Relaxed crystal structures

GaAlTeO6 (P42nm), relaxed in HSE06:
{"group": "P4_2nm", "cell": {"a": 4.502, "c": 8.83}, "sites": [["Te", "2a", 0, 0, 0], ["Ga", "2a", 0, 0, 0.3346], ["Al", "2a", 0, 0, 0.6648], ["O", "4c", 0.3026, 0.3026, 0.0044], ["O", "4c", 0.3099, 0.3099, 0.3325], ["O", "4c", 0.3017, 0.3017, 0.6621]]}

GaGeSbO6 (P42nm), relaxed in HSE06:
{"group": "P4_2nm", "cell": {"a": 4.534, "c": 8.928}, "sites": [["Sb", "2a", 0, 0, 0], ["Ga", "2a", 0, 0, 0.3332], ["Ge", "2a", 0, 0, 0.6653], ["O", "4c", 0.3095, 0.3095, 0.0048], ["O", "4c", 0.3087, 0.3087, 0.3271], ["O", "4c", 0.2984, 0.2984, 0.6659]]}
